Relaxed structures: Fm-3m K2O(110) on Fm-3m Na2S(110)

1 cell of K2O(110) on 1 of Na2S(110), with [1-10] along [1-10]; the film is strained by +2.3% and +2.3% in the plane and −1.6% along its normal. The learned potential PET-MAD placed the film on the substrate, for up to three pairs of terminations. DFT then relaxed up to 6 Å on each side of the interface, with the rest of the substrate held and the rest of the film rigid, and the same atoms of each slab alone.

The interface (18 K, 16 Na, 9 O and 8 S atoms), relaxed in r2SCAN+rVV10:
51
Lattice="4.5791 0 0 0 6.4759 0 0 0 50.4" pbc="T T F"
Na 0.003 1.747 7.274
S 2.294 3.237 7.303
Na 0.004 4.723 7.281
S 0 0.001 9.455
Na 2.29 1.627 9.535
Na 2.289 4.849 9.533
Na 0 1.619 11.804
S 2.29 3.238 11.804
Na 0 4.857 11.804
S 0 0 14.093
Na 2.29 1.619 14.093
Na 2.29 4.857 14.093
Na 0 1.619 16.383
S 2.29 3.238 16.383
Na 0 4.857 16.383
S 0 0 18.672
Na 2.29 1.619 18.672
Na 2.29 4.857 18.672
Na 4.578 1.615 20.941
Na 4.578 4.852 20.934
S 2.289 3.234 20.987
S 4.577 6.465 23.16
Na 2.288 1.717 23.342
Na 2.288 4.749 23.329
O 2.289 3.205 25.397
K 4.579 1.695 25.589
K 4.578 4.715 25.567
K 2.289 1.527 27.67
K 2.291 4.822 27.665
O 0.001 6.419 27.742
K 0.002 1.564 29.882
O 2.291 3.168 29.859
K 0 4.779 29.873
K 2.291 1.538 32.06
K 2.291 4.784 32.06
O 0.002 6.399 32.06
K 0.002 1.546 34.261
O 2.291 3.161 34.262
K 0.001 4.776 34.262
K 2.291 1.538 36.464
K 2.291 4.784 36.463
O 0.002 6.399 36.464
K 0.002 1.546 38.665
O 2.291 3.161 38.666
K 0.001 4.776 38.666
K 2.291 1.515 40.838
K 2.29 4.806 40.842
O 4.576 6.401 40.978
O 2.286 3.16 42.84
K 0.007 1.669 43.12
K 4.577 4.67 43.127

The slab of Fm-3m Na2S(110) alone (16 Na and 8 S atoms), relaxed in r2SCAN+rVV10:
24
Lattice="4.5791 0 0 0 6.4759 0 0 0 30.24" pbc="T T F"
Na 0.003 1.747 7.159
S 2.294 3.237 7.187
Na 0.004 4.723 7.165
S 0 0.001 9.34
Na 2.29 1.627 9.419
Na 2.289 4.849 9.417
Na 0 1.619 11.688
S 2.29 3.238 11.688
Na 0 4.857 11.688
S 0 0 13.978
Na 2.29 1.619 13.978
Na 2.29 4.857 13.978
Na 0 1.619 16.267
S 2.29 3.238 16.267
Na 0 4.857 16.267
S 0 0 18.557
Na 2.29 1.619 18.557
Na 2.29 4.857 18.557
Na 4.578 1.613 20.826
Na 4.578 4.865 20.826
S 2.29 3.238 20.907
S 0.001 0 23.054
Na 2.29 1.484 23.079
Na 2.289 4.988 23.081

The strained slab of Fm-3m K2O(110) alone (18 K and 9 O atoms), relaxed in r2SCAN+rVV10:
27
Lattice="4.5791 0 0 0 6.4759 0 0 0 30.72" pbc="T T F"
K 0.011 1.656 6.547
K 4.573 4.662 6.54
O 2.293 3.155 6.812
O 0.004 6.39 8.648
K 2.296 1.494 8.798
K 2.29 4.804 8.802
K 0.005 1.544 10.95
K 0.002 4.755 10.947
O 2.294 3.146 10.996
K 2.294 1.52 13.149
K 2.294 4.766 13.148
O 0.004 6.381 13.149
K 0.004 1.528 15.35
O 2.294 3.143 15.351
K 0.004 4.758 15.35
K 2.294 1.52 17.552
K 2.294 4.766 17.552
O 0.004 6.381 17.553
K 0.004 1.528 19.754
O 2.294 3.143 19.754
K 0.004 4.758 19.754
K 2.294 1.498 21.927
K 2.293 4.789 21.931
O 4.579 6.383 22.067
O 2.288 3.142 23.929
K 0.009 1.652 24.209
K 0.001 4.653 24.215
